Relaxed surfaces of MgMo2O4 (Fd-3m)

Miller indices refer to the conventional cell with roughly a = 9.0 Å. A slab's termination, or an adsorbate's site, needn't be the most stable one. Unless it was free, the lattice is the bulk crystal's, which may come from another functional.

A (111) slab with CO added as an adsorbate (CMg8Mo16O33), relaxed in r2SCAN+U with the first 17 atoms held:
58
Lattice="6.1805 0 0 0 10.8096 0 0 0 24.7212" pbc="T T F"
Mo 0.045 1.934 5.95
Mg 0.238 5.501 7.107
Mg 3.312 0.061 7.196
O 0.215 3.566 7.187
O 1.701 1.032 7.293
O 4.948 1.051 7.266
O 3.218 3.673 7.508
O 4.827 6.364 7.495
O 3.204 9.027 7.479
O 0.192 9.089 7.52
O 1.791 6.481 7.562
Mo 1.775 8.172 8.5
Mo 0.248 0.068 8.568
Mo 1.706 2.756 8.575
Mo 4.81 2.838 8.555
Mo 3.325 5.47 8.595
Mo 4.808 8.139 8.567
O 4.852 10.015 9.741
O 0.133 1.868 9.75
O 3.285 2.002 9.814
O 1.74 4.515 9.798
O 3.25 7.274 9.77
O 0.269 7.428 9.818
O 1.694 9.905 9.792
O 4.787 4.495 9.859
Mg 3.269 0.111 10.521
Mg 0.188 5.535 10.5
Mo 3.233 3.737 11.135
Mo 0.139 9.149 11.073
Mg 0.185 1.969 11.712
Mg 3.269 7.335 11.723
O 0.208 0.069 12.382
O 4.772 2.971 12.425
O 3.372 5.441 12.414
O 1.69 8.389 12.351
O 4.829 8.354 12.424
O 3.232 0.212 12.471
O 1.79 2.863 12.47
O 0.178 5.587 12.457
Mo 3.327 2.003 13.647
Mo 0.254 7.398 13.624
Mo 4.819 10.114 13.601
Mo 1.732 4.731 13.662
Mo 4.884 4.692 13.731
Mo 1.732 10.049 13.672
O 0.131 3.791 14.727
O 3.292 3.771 14.705
O 4.899 6.385 14.663
O 1.783 6.526 14.706
O 0.13 9.205 14.702
O 4.814 1.032 14.932
O 1.911 0.981 14.977
O 3.3 9.382 15.031
Mg 3.366 7.436 15.087
Mg 0.305 2.002 15.277
Mo 3.49 0.313 16.263
C 4.963 1.114 17.5
O 5.993 1.642 17.643

A (111) slab with CO added as an adsorbate (CMg8Mo16O33), relaxed in r2SCAN+U with the first 17 atoms held:
58
Lattice="6.1805 0 0 0 10.8096 0 0 0 24.7212" pbc="T T F"
Mo 0.045 1.934 5.95
Mg 0.238 5.501 7.107
Mg 3.312 0.061 7.196
O 0.215 3.566 7.187
O 1.701 1.032 7.293
O 4.948 1.051 7.266
O 3.218 3.673 7.508
O 4.827 6.364 7.495
O 3.204 9.027 7.479
O 0.192 9.089 7.52
O 1.791 6.481 7.562
Mo 1.775 8.172 8.5
Mo 0.248 0.068 8.568
Mo 1.706 2.756 8.575
Mo 4.81 2.838 8.555
Mo 3.325 5.47 8.595
Mo 4.808 8.139 8.567
O 4.856 10.013 9.743
O 0.134 1.868 9.751
O 3.285 2.005 9.814
O 1.743 4.514 9.799
O 3.251 7.275 9.771
O 0.269 7.431 9.819
O 1.699 9.908 9.789
O 4.793 4.499 9.854
Mg 3.275 0.114 10.52
Mg 0.193 5.538 10.5
Mo 3.243 3.743 11.135
Mo 0.149 9.154 11.075
Mg 0.198 1.975 11.714
Mg 3.281 7.341 11.723
O 0.229 0.074 12.377
O 4.788 2.985 12.422
O 3.386 5.449 12.413
O 1.705 8.4 12.351
O 4.84 8.36 12.429
O 3.252 0.222 12.469
O 1.805 2.869 12.473
O 0.189 5.6 12.458
Mo 3.347 2.014 13.645
Mo 0.269 7.41 13.624
Mo 4.841 10.125 13.599
Mo 1.745 4.74 13.661
Mo 4.899 4.699 13.734
Mo 1.755 10.061 13.673
O 0.144 3.801 14.73
O 3.306 3.781 14.705
O 4.916 6.398 14.659
O 1.798 6.54 14.702
O 0.151 9.215 14.7
O 4.847 1.047 14.92
O 1.941 0.99 14.982
O 3.325 9.398 15.033
Mg 3.381 7.448 15.08
Mg 0.337 2.019 15.304
Mo 3.528 0.331 16.259
C 5.019 1.144 17.477
O 6.053 1.678 17.579

A (111) slab with CO added as an adsorbate (CMg8Mo16O33), relaxed in r2SCAN+U with the first 17 atoms held:
58
Lattice="6.1805 0 0 0 10.8096 0 0 0 24.7212" pbc="T T F"
Mo 0.045 1.934 5.95
Mg 0.238 5.501 7.107
Mg 3.312 0.061 7.196
O 0.215 3.566 7.187
O 1.701 1.032 7.293
O 4.948 1.051 7.266
O 3.218 3.673 7.508
O 4.827 6.364 7.495
O 3.204 9.027 7.479
O 0.192 9.089 7.52
O 1.791 6.481 7.562
Mo 1.775 8.172 8.5
Mo 0.248 0.068 8.568
Mo 1.706 2.756 8.575
Mo 4.81 2.838 8.555
Mo 3.325 5.47 8.595
Mo 4.808 8.139 8.567
O 0.132 1.864 9.744
O 4.852 10.016 9.741
O 3.284 1.996 9.811
O 1.738 4.515 9.796
O 3.25 7.275 9.772
O 0.267 7.43 9.82
O 1.689 9.903 9.795
O 4.781 4.491 9.861
Mg 3.267 0.105 10.525
Mg 0.183 5.533 10.5
Mo 3.224 3.728 11.139
Mo 0.13 9.148 11.079
Mg 0.176 1.959 11.694
Mg 3.264 7.332 11.728
O 0.183 0.068 12.423
O 4.776 2.965 12.42
O 3.353 5.437 12.413
O 1.679 8.381 12.357
O 4.823 8.363 12.423
O 3.215 0.19 12.473
O 1.768 2.86 12.462
O 0.154 5.589 12.454
Mo 3.318 1.991 13.647
Mo 0.232 7.395 13.626
Mo 4.779 10.104 13.643
Mo 1.706 4.721 13.657
Mo 4.866 4.68 13.726
Mo 1.72 10.033 13.677
O 0.107 3.776 14.721
O 3.273 3.776 14.698
O 4.884 6.375 14.663
O 1.741 6.505 14.721
O 0.119 9.201 14.706
O 1.886 0.997 14.931
O 4.708 1.007 15.008
Mg 0.211 1.929 15.049
Mg 3.336 7.356 15.141
O 3.293 9.308 15.054
Mo 3.255 0.078 16.314
C 3.155 9.78 18.101
O 3.063 9.177 19.07

A (111) slab with CO added as an adsorbate (CMg8Mo16O33), relaxed in r2SCAN+U with the first 17 atoms held:
58
Lattice="6.1805 0 0 0 10.8096 0 0 0 24.7212" pbc="T T F"
Mo 0.045 1.934 5.95
Mg 0.238 5.501 7.107
Mg 3.312 0.061 7.196
O 0.215 3.566 7.187
O 1.701 1.032 7.293
O 4.948 1.051 7.266
O 3.218 3.673 7.508
O 4.827 6.364 7.495
O 3.204 9.027 7.479
O 0.192 9.089 7.52
O 1.791 6.481 7.562
Mo 1.775 8.172 8.5
Mo 0.248 0.068 8.568
Mo 1.706 2.756 8.575
Mo 4.81 2.838 8.555
Mo 3.325 5.47 8.595
Mo 4.808 8.139 8.567
O 0.132 1.867 9.745
O 4.847 10.018 9.736
O 3.284 1.997 9.814
O 1.741 4.513 9.802
O 3.251 7.274 9.771
O 0.266 7.428 9.818
O 1.69 9.902 9.793
O 4.78 4.49 9.865
Mg 3.266 0.105 10.527
Mg 0.185 5.535 10.501
Mo 3.227 3.724 11.142
Mo 0.127 9.15 11.073
Mg 0.173 1.958 11.696
Mg 3.263 7.337 11.726
O 1.672 8.374 12.342
O 0.178 0.07 12.401
O 4.77 2.958 12.438
O 3.357 5.439 12.408
O 4.815 8.378 12.43
O 3.219 0.198 12.476
O 1.778 2.841 12.475
O 0.159 5.594 12.455
Mo 0.232 7.404 13.626
Mo 4.789 10.118 13.642
Mo 3.315 1.984 13.662
Mo 1.715 4.724 13.654
Mo 4.864 4.696 13.729
Mo 1.717 10.028 13.669
O 0.109 3.796 14.724
O 3.278 3.771 14.695
O 4.879 6.387 14.661
O 1.753 6.511 14.702
O 0.115 9.201 14.717
O 1.879 0.963 14.945
O 4.754 1.007 15.045
O 3.271 9.343 15.02
Mg 0.256 1.964 15.079
Mg 3.335 7.408 15.105
Mo 3.383 0.245 16.319
C 4.336 0.919 18.072
O 4.886 1.305 19

A (111) slab with CO added as an adsorbate (CMg8Mo16O33, net moment 2 μB), relaxed in r2SCAN+U with the first 17 atoms held:
58
Lattice="6.1805 0 0 0 10.8096 0 0 0 24.7212" pbc="T T F"
Mo 0.045 1.934 5.95
Mg 0.238 5.501 7.107
Mg 3.312 0.061 7.196
O 0.215 3.566 7.187
O 1.701 1.032 7.293
O 4.948 1.051 7.266
O 3.218 3.673 7.508
O 4.827 6.364 7.495
O 3.204 9.027 7.479
O 0.192 9.089 7.52
O 1.791 6.481 7.562
Mo 1.775 8.172 8.5
Mo 0.248 0.068 8.568
Mo 1.706 2.756 8.575
Mo 4.81 2.838 8.555
Mo 3.325 5.47 8.595
Mo 4.808 8.139 8.567
O 0.131 1.864 9.746
O 4.852 10.016 9.742
O 3.285 1.994 9.81
O 1.735 4.517 9.793
O 3.249 7.275 9.774
O 0.267 7.431 9.821
O 1.69 9.902 9.795
O 4.782 4.492 9.859
Mg 3.266 0.104 10.524
Mg 0.181 5.534 10.498
Mo 3.221 3.728 11.132
Mo 0.13 9.148 11.077
Mg 0.168 1.959 11.699
Mg 3.259 7.33 11.732
O 0.176 0.066 12.425
O 1.764 2.864 12.447
O 4.767 2.959 12.42
O 3.332 5.434 12.413
O 1.671 8.376 12.368
O 4.823 8.361 12.415
O 3.202 0.186 12.474
O 0.138 5.587 12.451
Mo 3.294 1.995 13.639
Mo 0.217 7.386 13.631
Mo 4.771 10.093 13.639
Mo 1.684 4.714 13.659
Mo 4.849 4.677 13.721
Mo 1.705 10.031 13.674
O 0.083 3.77 14.724
O 3.257 3.775 14.695
O 4.862 6.369 14.661
O 1.712 6.488 14.736
O 0.108 9.195 14.707
O 1.823 1.041 14.896
O 4.66 0.979 15.036
O 3.292 9.266 15.04
Mg 0.139 1.934 15.115
Mg 3.308 7.322 15.179
Mo 3.115 0.073 16.209
C 1.72 10.264 17.521
O 0.912 9.967 18.292
